Relaxed point defects in CaMg11Al (C2/m)

Each is one defect in a periodic cell, named by the atoms that it adds and removes. Nearby atoms may have rearranged, and its site needn't be the most stable one. Unless it was free, the lattice is the bulk crystal's, which may come from another functional.

One Ca vacancy (Al4Ca3Mg44), relaxed in r2SCAN:
51
Lattice="11.6374 0 -0.0226 -5.7027 -7.2658 7.2482 23.0427 0 -14.519" pbc="T T T"
Mg 31.771 -1.541 -12.959
Mg 25.927 -1.532 -12.948
Mg 23.088 -2.496 -11.965
Mg 28.906 -2.542 -11.941
Al 18.737 0 -10.911
Mg 21.645 0 -10.851
Mg 27.473 0 -10.927
Al 24.59 0 -10.82
Mg 20.221 -2.531 -9.856
Mg 26.034 -2.536 -9.865
Mg 17.354 -1.538 -8.855
Mg 23.162 -1.548 -8.845
Mg 21.706 -3.657 -7.274
Mg 24.612 -3.657 -7.29
Mg 15.874 -3.588 -7.269
Mg 18.806 -3.588 -7.273
Ca 14.424 0 -7.287
Ca 20.256 0 -7.255
Mg 14.431 -5.725 -5.688
Mg 20.224 -5.734 -5.7
Mg 11.518 -1.548 -5.697
Mg 17.327 -1.538 -5.686
Mg 17.385 -4.77 -4.717
Mg 11.566 -4.724 -4.67
Mg 14.46 -2.531 -4.685
Mg 20.284 -2.536 -4.699
Al 10.09 0 -3.721
Mg 13.035 0 -3.691
Mg 7.207 0 -3.615
Al 15.943 0 -3.631
Mg 8.694 -4.73 -2.594
Mg 14.518 -4.735 -2.608
Mg 11.592 -2.496 -2.577
Mg 17.412 -2.542 -2.623
Mg 11.651 -5.728 -1.607
Mg 17.46 -5.718 -1.597
Mg 8.753 -1.532 -1.594
Mg 14.546 -1.541 -1.605
Mg 10.171 -3.678 -0.021
Mg 13.103 -3.678 -0.024
Mg 4.366 -3.609 -0.004
Mg 7.272 -3.609 -0.019
Ca 5.819 0 -0.011
Mg 5.815 -5.718 1.551
Mg 11.624 -5.728 1.562
Mg 2.944 -4.73 2.572
Mg 8.757 -4.735 2.563
Mg 0.072 -4.724 4.648
Mg 5.89 -4.77 4.671
Mg -2.794 -5.725 5.665
Mg 3.05 -5.734 5.654

One Mg vacancy (Al4Ca4Mg43), relaxed in r2SCAN:
51
Lattice="11.6374 0 -0.0226 -5.7027 -7.2658 7.2482 23.0427 0 -14.519" pbc="T T T"
Mg 31.759 -1.546 -12.961
Mg 25.942 -1.532 -12.946
Mg 23.09 -2.547 -11.927
Mg 28.903 -2.531 -11.94
Al 18.741 -0.008 -10.877
Mg 21.646 0 -10.898
Mg 27.465 0 -10.909
Mg 20.196 -2.527 -9.868
Mg 26.07 -2.537 -9.835
Mg 23.165 -1.547 -8.858
Mg 20.159 -5.667 -8.826
Mg 17.409 -1.589 -8.816
Mg 16.061 -3.733 -7.261
Mg 24.613 -3.633 -7.285
Mg 21.529 -3.533 -7.286
Ca 14.455 -0.006 -7.261
Mg 14.424 -5.719 -5.689
Mg 20.18 -5.677 -5.731
Mg 17.431 -1.598 -5.722
Mg 11.507 -1.547 -5.694
Mg 11.52 -4.729 -4.713
Mg 17.393 -4.739 -4.679
Mg 14.53 -2.53 -4.718
Mg 20.289 -2.508 -4.686
Al 18.848 -7.258 -3.67
Al 10.125 0 -3.638
Mg 13.039 -0.01 -3.65
Al 15.943 0 -3.65
Mg 8.686 -4.734 -2.607
Mg 14.5 -4.718 -2.62
Mg 11.595 -2.549 -2.614
Mg 17.418 -2.523 -2.618
Mg 11.647 -5.733 -1.601
Mg 17.468 -5.72 -1.608
Mg 8.728 -1.54 -1.584
Mg 14.545 -1.528 -1.604
Ca 14.571 -7.193 -0.025
Mg 4.365 -3.619 -0.009
Mg 7.273 -3.633 -0.014
Mg 10.181 -3.647 -0.019
Mg 13.092 -3.633 -0.025
Ca 11.613 -0.073 -0.026
Mg 5.819 -5.726 1.556
Mg 11.639 -5.738 1.554
Mg 2.952 -4.717 2.586
Mg 8.766 -4.743 2.568
Mg 1.507 -7.256 3.621
Mg 5.895 -4.758 4.635
Mg 0.017 -4.736 4.689
Mg 3.04 -5.719 5.665
Ca 0.091 -7.26 7.233

One Al vacancy (Al3Ca4Mg44), relaxed in r2SCAN:
51
Lattice="11.6374 0 -0.0226 -5.7027 -7.2658 7.2482 23.0427 0 -14.519" pbc="T T T"
Ca 28.895 0 -14.431
Mg 25.952 -1.537 -12.957
Mg 31.774 -1.537 -12.959
Mg 23.081 -2.52 -11.947
Mg 28.909 -2.538 -11.938
Al 18.723 0 -10.897
Mg 21.646 0 -10.898
Al 24.569 0 -10.899
Mg 27.465 0 -10.909
Mg 26.021 -2.538 -9.88
Mg 23.156 -4.681 -9.842
Mg 20.211 -2.52 -9.848
Mg 23.155 -1.537 -8.859
Mg 17.34 -1.537 -8.839
Ca 14.398 0 -7.364
Mg 15.888 -3.633 -7.273
Mg 18.795 -3.633 -7.274
Mg 21.701 -3.633 -7.274
Mg 24.613 -3.633 -7.285
Ca 20.22 0 -7.276
Mg 14.434 -5.729 -5.688
Mg 20.249 -5.729 -5.708
Mg 11.515 -1.538 -5.682
Mg 17.268 -1.535 -5.648
Mg 11.569 -4.728 -4.668
Mg 17.378 -4.745 -4.699
Mg 14.434 -2.585 -4.705
Mg 20.271 -2.514 -4.687
Mg 13.114 0 -3.699
Mg 7.136 0 -3.578
Al 10.125 0 -3.638
Mg 8.681 -4.728 -2.609
Mg 14.508 -4.745 -2.6
Mg 17.453 -2.585 -2.594
Mg 11.616 -2.514 -2.612
Mg 14.619 -1.535 -1.651
Mg 11.638 -5.729 -1.591
Mg 17.452 -5.729 -1.611
Mg 8.735 -1.538 -1.595
Mg 4.361 -3.633 -0.003
Mg 7.273 -3.633 -0.014
Mg 10.185 -3.633 -0.025
Mg 13.092 -3.633 -0.025
Ca 0.029 0 -0.001
Mg 5.812 -5.728 1.566
Mg 11.565 -5.731 1.6
Mg 8.731 -4.681 2.543
Mg 2.931 -4.752 2.584
Mg 5.913 -4.752 4.636
Mg -2.721 -5.731 5.62
Mg 3.032 -5.728 5.654
